Relaxed structures: Pnma ZrPtGe(001) on Pmn21 Ag3AsS4(010)

2 cells of ZrPtGe(001) on 1 of Ag3AsS4(010), with [100] along [001]; the film is strained by −1.8% and −2.9% in the plane and +2.2% along its normal. The learned potential PET-MAD placed the film on the substrate, for up to three pairs of terminations. DFT then relaxed up to 6 Å on each side of the interface, with the rest of the substrate held and the rest of the film rigid, and the same atoms of each slab alone.

The interface (24 Ag, 8 As, 12 Ge, 12 Pt, 32 S and 12 Zr atoms), relaxed in r2SCAN+rVV10:
100
Lattice="6.5578 0 0 0 7.7247 0 0 0 51.2" pbc="T T F"
S 6.11 2.111 6.583
S 6.107 5.625 6.594
Ag 3.902 1.764 7.547
Ag 3.897 5.954 7.554
As 0.218 3.866 7.712
S 2.41 3.859 7.65
Ag 6.388 0.009 8.003
S 2.48 0.001 8.522
S 5.896 3.863 9.75
Ag 3.288 3.86 10.057
As 3.469 0 10.486
S 5.658 7.723 10.452
Ag 0.336 2.116 11.249
Ag 0.336 5.609 11.249
S 2.789 1.781 11.555
S 2.789 5.944 11.555
S 6.068 2.081 13.682
S 6.068 5.644 13.682
Ag 3.615 1.747 13.988
Ag 3.615 5.978 13.988
As 0.188 3.862 14.785
S 2.372 3.862 14.79
Ag 6.533 0 15.045
S 2.553 0 15.427
S 5.832 3.862 16.777
Ag 3.254 3.862 17.159
As 3.467 0 17.419
S 5.651 0 17.414
Ag 0.336 2.116 18.216
Ag 0.336 5.609 18.216
S 2.789 1.781 18.522
S 2.789 5.944 18.522
S 6.068 2.081 20.649
S 6.068 5.644 20.649
Ag 3.615 1.747 20.955
Ag 3.615 5.978 20.955
As 0.188 3.862 21.751
S 2.372 3.862 21.757
Ag 6.533 0 22.011
S 2.553 0 22.394
S 5.832 3.862 23.743
Ag 3.254 3.862 24.126
As 3.467 0 24.386
S 5.651 0 24.38
Ag 0.336 2.116 25.182
Ag 0.336 5.609 25.182
S 2.789 1.781 25.488
S 2.789 5.944 25.488
S 6.068 2.081 27.615
S 6.068 5.644 27.615
Ag 3.608 1.733 27.91
Ag 3.518 6.317 27.868
As 0.222 3.852 28.727
S 2.419 3.963 28.665
Ag 0.234 7.708 28.842
S 2.632 0.255 29.695
As 3.974 6.44 30.625
Ag 3.602 2.934 30.689
S 6.076 3.676 30.799
S 5.695 7.691 31.188
Ag 0.417 5.687 32.125
S 2.62 2.042 32.865
Ag 5.409 2.001 32.935
S 2.886 5.937 32.879
Pt 3.494 0.146 34.319
Pt 3.54 3.963 34.253
Ge 6.068 4.114 34.419
Ge 6.065 0.021 34.513
Zr 1.355 2.058 34.994
Zr 1.429 5.943 35.005
Zr 4.707 2.067 36.096
Zr 4.71 5.924 36.143
Ge 2.781 0.142 36.648
Ge 2.778 3.99 36.597
Pt 0.229 0.131 37.02
Pt 0.218 3.991 36.968
Pt 2.168 2.074 38.089
Pt 2.156 5.919 38.083
Ge 6.182 2.069 38.496
Ge 6.186 5.916 38.509
Zr 4.28 3.993 38.939
Zr 4.288 0.13 38.956
Zr 1.016 0.131 40.057
Zr 1.016 3.994 40.057
Ge 2.887 2.06 40.523
Ge 2.887 5.923 40.523
Pt 5.418 2.061 40.93
Pt 5.418 5.923 40.93
Pt 3.502 0.129 42.029
Pt 3.502 3.992 42.029
Ge 6.04 0.129 42.34
Ge 6.04 3.991 42.34
Zr 1.483 2.064 42.994
Zr 1.483 5.926 42.994
Zr 4.673 2.062 43.972
Zr 4.673 5.925 43.972
Pt 0.282 0.131 44.644
Ge 2.834 0.131 44.644
Pt 0.282 3.993 44.644
Ge 2.834 3.993 44.644

The slab of Pmn21 Ag3AsS4(010) alone (24 Ag, 8 As and 32 S atoms), relaxed in r2SCAN+rVV10:
64
Lattice="6.5578 0 0 0 7.7247 0 0 0 40.32" pbc="T T F"
S 6.11 2.111 7.152
S 6.107 5.625 7.162
Ag 3.902 1.764 8.115
Ag 3.897 5.954 8.122
S 2.41 3.859 8.219
As 0.218 3.866 8.28
Ag 6.388 0.009 8.571
S 2.48 0.001 9.09
S 5.896 3.863 10.318
Ag 3.288 3.86 10.626
S 5.658 7.723 11.02
As 3.469 0 11.054
Ag 0.336 2.116 11.817
Ag 0.336 5.609 11.817
S 2.789 1.781 12.123
S 2.789 5.944 12.123
S 6.068 2.081 14.251
S 6.068 5.644 14.251
Ag 3.615 1.747 14.556
Ag 3.615 5.978 14.556
As 0.188 3.862 15.353
S 2.372 3.862 15.358
Ag 6.533 0 15.613
S 2.553 0 15.995
S 5.832 3.862 17.345
Ag 3.254 3.862 17.727
As 3.467 0 17.987
S 5.651 0 17.982
Ag 0.336 2.116 18.784
Ag 0.336 5.609 18.784
S 2.789 1.781 19.09
S 2.789 5.944 19.09
S 6.068 2.081 21.217
S 6.068 5.644 21.217
Ag 3.615 1.747 21.523
Ag 3.615 5.978 21.523
As 0.188 3.862 22.32
S 2.372 3.862 22.325
Ag 6.533 0 22.579
S 2.553 0 22.962
S 5.832 3.862 24.311
Ag 3.254 3.862 24.694
S 5.651 0 24.948
As 3.467 0 24.954
Ag 0.336 2.116 25.75
Ag 0.336 5.609 25.75
S 2.789 1.781 26.056
S 2.789 5.944 26.056
S 6.068 2.081 28.183
S 6.068 5.644 28.183
Ag 3.604 1.692 28.507
Ag 3.604 6.026 28.508
As 0.186 3.862 29.258
S 2.377 3.86 29.274
Ag 6.51 0 29.638
S 2.568 7.722 30.016
S 5.755 3.861 31.224
Ag 3.095 3.86 31.73
As 3.482 7.722 32.04
S 5.68 7.72 32.05
Ag 0.618 2.073 32.195
Ag 0.62 5.641 32.2
S 2.841 1.774 33.148
S 2.843 5.945 33.15

The strained slab of Pnma ZrPtGe(001) alone (12 Ge, 12 Pt and 12 Zr atoms), relaxed in r2SCAN+rVV10:
36
Lattice="6.5578 0 0 0 7.7247 0 0 0 24" pbc="T T F"
Pt 3.558 0.102 6.872
Ge 6.123 0.102 6.883
Pt 3.558 3.964 6.872
Ge 6.123 3.964 6.883
Zr 1.441 2.033 7.542
Zr 1.441 5.896 7.542
Zr 4.78 2.033 8.553
Zr 4.78 5.896 8.553
Ge 2.791 0.102 9.179
Ge 2.791 3.964 9.179
Pt 0.236 0.102 9.456
Pt 0.236 3.965 9.456
Pt 2.148 2.033 10.559
Pt 2.148 5.896 10.559
Ge 6.173 2.033 10.989
Ge 6.173 5.896 10.989
Zr 4.295 0.101 11.457
Zr 4.295 3.964 11.457
Zr 1.021 0.102 12.548
Zr 1.021 3.965 12.548
Ge 2.891 2.032 13.014
Ge 2.891 5.894 13.014
Pt 5.422 2.033 13.421
Pt 5.422 5.895 13.421
Pt 3.506 0.101 14.521
Pt 3.506 3.963 14.521
Ge 6.044 0.1 14.831
Ge 6.044 3.963 14.831
Zr 1.488 2.035 15.485
Zr 1.488 5.897 15.485
Zr 4.678 2.033 16.464
Zr 4.678 5.896 16.464
Pt 0.287 0.102 17.135
Ge 2.839 0.102 17.135
Pt 0.287 3.964 17.135
Ge 2.839 3.964 17.135

The interface (24 Ag, 8 As, 12 Ge, 12 Pt, 32 S and 12 Zr atoms), relaxed in r2SCAN+rVV10:
100
Lattice="6.5578 0 0 0 7.7247 0 0 0 51.84" pbc="T T F"
S 6.11 2.111 6.734
S 6.107 5.625 6.744
Ag 3.902 1.764 7.697
Ag 3.897 5.954 7.704
S 2.41 3.859 7.801
As 0.218 3.866 7.862
Ag 6.388 0.009 8.153
S 2.48 0.001 8.672
S 5.896 3.863 9.9
Ag 3.288 3.86 10.208
As 3.469 0 10.636
S 5.658 7.723 10.602
Ag 0.336 2.116 11.399
Ag 0.336 5.609 11.399
S 2.789 1.781 11.705
S 2.789 5.944 11.705
S 6.068 2.081 13.833
S 6.068 5.644 13.833
Ag 3.615 1.747 14.139
Ag 3.615 5.978 14.139
As 0.188 3.862 14.935
S 2.372 3.862 14.94
Ag 6.533 0 15.195
S 2.553 0 15.578
S 5.832 3.862 16.927
Ag 3.254 3.862 17.309
As 3.467 0 17.569
S 5.651 0 17.564
Ag 0.336 2.116 18.366
Ag 0.336 5.609 18.366
S 2.789 1.781 18.672
S 2.789 5.944 18.672
S 6.068 2.081 20.799
S 6.068 5.644 20.799
Ag 3.615 1.747 21.105
Ag 3.615 5.978 21.105
As 0.188 3.862 21.902
S 2.372 3.862 21.907
Ag 6.533 0 22.162
S 2.553 0 22.544
S 5.832 3.862 23.893
Ag 3.254 3.862 24.276
As 3.467 0 24.536
S 5.651 0 24.531
Ag 0.336 2.116 25.332
Ag 0.336 5.609 25.332
S 2.789 1.781 25.638
S 2.789 5.944 25.638
S 6.068 2.081 27.766
S 6.068 5.644 27.766
Ag 3.594 5.835 28.043
Ag 3.508 1.425 28.077
Ag 0.363 0.013 28.906
S 2.392 3.718 28.942
As 0.208 3.867 28.863
S 2.749 7.448 29.835
S 5.926 4.08 30.877
Ag 3.387 5.036 31.031
S 5.828 0.184 31.268
As 3.762 1.076 31.361
Ag 0.494 2.174 32.318
Ag 0.673 5.84 32.336
S 2.495 3.863 33.131
S 2.715 7.592 33.163
Ge 5.26 2.069 34.244
Ge 5.321 5.897 34.192
Zr 0.639 0.159 34.634
Zr 0.641 3.963 34.747
Zr 3.936 0.093 35.519
Zr 3.897 3.99 35.512
Ge 2.066 2.019 36.127
Ge 2.035 5.936 36.099
Pt 6.055 2.038 36.691
Pt 6.057 5.926 36.68
Pt 1.418 0.119 37.691
Pt 1.417 3.982 37.673
Ge 5.37 0.117 38.047
Ge 5.36 3.988 38.014
Zr 3.484 2.062 38.516
Zr 3.475 5.915 38.505
Zr 0.246 2.061 39.618
Zr 0.246 5.907 39.62
Ge 2.153 0.123 40.118
Ge 2.153 3.986 40.118
Pt 4.66 0.123 40.484
Pt 4.66 3.985 40.484
Pt 2.626 2.055 41.763
Pt 2.626 5.918 41.763
Ge 5.195 2.054 41.884
Ge 5.195 5.917 41.884
Zr 0.598 0.124 42.477
Zr 0.598 3.987 42.477
Zr 3.979 0.125 43.615
Zr 3.979 3.987 43.615
Pt 5.901 2.057 44.227
Pt 5.901 5.919 44.227
Ge 2.283 2.053 44.471
Ge 2.283 5.915 44.471
Pt 1.069 0.122 45.094
Pt 1.069 3.985 45.094

The strained slab of Pnma ZrPtGe(001) alone (12 Ge, 12 Pt and 12 Zr atoms), relaxed in r2SCAN+rVV10:
36
Lattice="6.5578 0 0 0 7.7247 0 0 0 24" pbc="T T F"
Ge 5.263 2.067 6.584
Ge 5.263 5.93 6.584
Zr 0.499 0.136 7.154
Zr 0.499 3.999 7.154
Zr 3.98 0.136 8.073
Zr 3.98 3.999 8.073
Ge 2.052 2.068 8.341
Ge 2.052 5.93 8.341
Pt 6.057 2.068 9.079
Pt 6.057 5.93 9.079
Pt 1.419 0.136 10.018
Pt 1.419 3.999 10.018
Ge 5.382 0.136 10.47
Ge 5.382 3.999 10.47
Zr 3.453 2.067 10.83
Zr 3.453 5.93 10.83
Zr 0.254 2.067 12.006
Zr 0.254 5.93 12.006
Ge 2.151 0.136 12.489
Ge 2.151 3.998 12.489
Pt 4.658 0.136 12.855
Pt 4.658 3.998 12.855
Pt 2.624 2.068 14.134
Pt 2.624 5.93 14.134
Ge 5.193 2.067 14.256
Ge 5.193 5.929 14.256
Zr 0.596 0.137 14.848
Zr 0.596 4 14.848
Zr 3.977 0.138 15.986
Zr 3.977 4 15.986
Pt 5.899 2.07 16.599
Pt 5.899 5.932 16.599
Ge 2.282 2.066 16.842
Ge 2.282 5.928 16.842
Pt 1.067 0.135 17.466
Pt 1.067 3.998 17.466

The interface (24 Ag, 8 As, 12 Ge, 12 Pt, 32 S and 12 Zr atoms), relaxed in r2SCAN+rVV10:
100
Lattice="6.5578 0 0 0 7.7247 0 0 0 51.2" pbc="T T F"
S 6.11 2.111 6.579
S 6.107 5.625 6.59
Ag 3.902 1.764 7.542
Ag 3.897 5.954 7.549
S 2.41 3.859 7.646
As 0.218 3.866 7.707
Ag 6.388 0.009 7.998
S 2.48 0.001 8.518
S 5.896 3.863 9.745
Ag 3.288 3.86 10.053
S 5.658 7.723 10.448
As 3.469 0 10.482
Ag 0.336 2.116 11.245
Ag 0.336 5.609 11.245
S 2.789 1.781 11.551
S 2.789 5.944 11.551
S 6.068 2.081 13.678
S 6.068 5.644 13.678
Ag 3.615 1.747 13.984
Ag 3.615 5.978 13.984
As 0.188 3.862 14.78
S 2.372 3.862 14.786
Ag 6.533 0 15.04
S 2.553 0 15.423
S 5.832 3.862 16.772
Ag 3.254 3.862 17.154
As 3.467 0 17.415
S 5.651 0 17.409
Ag 0.336 2.116 18.211
Ag 0.336 5.609 18.211
S 2.789 1.781 18.517
S 2.789 5.944 18.517
S 6.068 2.081 20.644
S 6.068 5.644 20.644
Ag 3.615 1.747 20.95
Ag 3.615 5.978 20.95
As 0.188 3.862 21.747
S 2.372 3.862 21.752
Ag 6.533 0 22.007
S 2.553 0 22.389
S 5.832 3.862 23.739
Ag 3.254 3.862 24.121
As 3.467 0 24.381
S 5.651 0 24.376
Ag 0.336 2.116 25.178
Ag 0.336 5.609 25.178
S 2.789 1.781 25.483
S 2.789 5.944 25.483
S 6.068 2.081 27.611
S 6.068 5.644 27.611
Ag 3.589 1.583 27.928
Ag 3.641 6.131 27.931
S 2.437 3.841 28.676
As 0.25 3.851 28.675
Ag 6.243 0.062 29.138
S 2.22 7.674 29.301
S 5.988 3.71 30.739
Ag 3.592 5.117 30.66
As 3.15 1.015 31.036
S 4.955 7.415 31.245
Ag 0.583 5.623 31.818
Ag 0.753 2.297 32.515
S 1.996 7.47 32.715
S 2.796 4.113 32.929
Pt 5.301 0.455 33.496
Pt 5.159 4.27 33.682
Pt 3.371 6.31 34.523
Pt 3.35 2.322 34.557
Ge 6.056 6.239 34.668
Ge 5.963 2.322 34.818
Zr 1.357 4.288 35.103
Zr 1.357 0.439 35.171
Zr 4.541 0.396 36.391
Zr 4.548 4.326 36.427
Ge 2.643 2.347 36.892
Ge 2.625 6.212 36.871
Pt 0.102 2.359 37.208
Pt 0.092 6.204 37.176
Pt 2.011 0.414 38.316
Pt 2.004 4.283 38.304
Ge 6.054 0.417 38.734
Ge 6.051 4.286 38.75
Zr 4.157 2.351 39.193
Zr 4.157 6.214 39.193
Zr 0.841 2.354 40.326
Zr 0.841 6.216 40.326
Ge 2.747 0.422 40.721
Ge 2.747 4.284 40.721
Pt 5.34 0.424 41.195
Pt 5.34 4.286 41.195
Pt 3.429 2.354 42.116
Pt 3.429 6.216 42.116
Ge 6.029 2.352 42.851
Ge 6.029 6.215 42.851
Zr 1.364 0.423 43.149
Zr 1.364 4.285 43.149
Zr 4.428 0.423 44.006
Zr 4.428 4.285 44.006
Ge 2.673 2.354 44.662
Ge 2.673 6.216 44.662

The strained slab of Pnma ZrPtGe(001) alone (12 Ge, 12 Pt and 12 Zr atoms), relaxed in r2SCAN+rVV10:
36
Lattice="6.5578 0 0 0 7.7247 0 0 0 24" pbc="T T F"
Pt 5.058 0.418 6.513
Pt 5.056 4.274 6.512
Ge 6.282 2.346 7.127
Ge 6.294 6.207 7.073
Pt 3.342 2.345 7.369
Pt 3.33 6.208 7.359
Zr 1.417 0.41 8.005
Zr 1.418 4.281 8.006
Zr 4.579 0.41 9.113
Zr 4.578 4.281 9.113
Ge 2.627 2.346 9.713
Ge 2.625 6.208 9.708
Pt 0.032 6.208 9.825
Pt 0.034 2.345 9.85
Pt 2.027 0.413 11.115
Pt 2.027 4.279 11.115
Ge 6.077 0.408 11.496
Ge 6.077 4.283 11.495
Zr 4.182 2.344 11.978
Zr 4.182 6.207 11.978
Zr 0.865 2.347 13.111
Zr 0.865 6.209 13.111
Ge 2.771 0.415 13.505
Ge 2.771 4.277 13.505
Pt 5.364 0.417 13.98
Pt 5.364 4.279 13.98
Pt 3.453 2.347 14.901
Pt 3.453 6.209 14.901
Ge 6.053 2.345 15.635
Ge 6.053 6.208 15.635
Zr 1.388 0.416 15.934
Zr 1.388 4.278 15.934
Zr 4.453 0.416 16.791
Zr 4.453 4.279 16.791
Ge 2.697 2.347 17.447
Ge 2.697 6.209 17.447
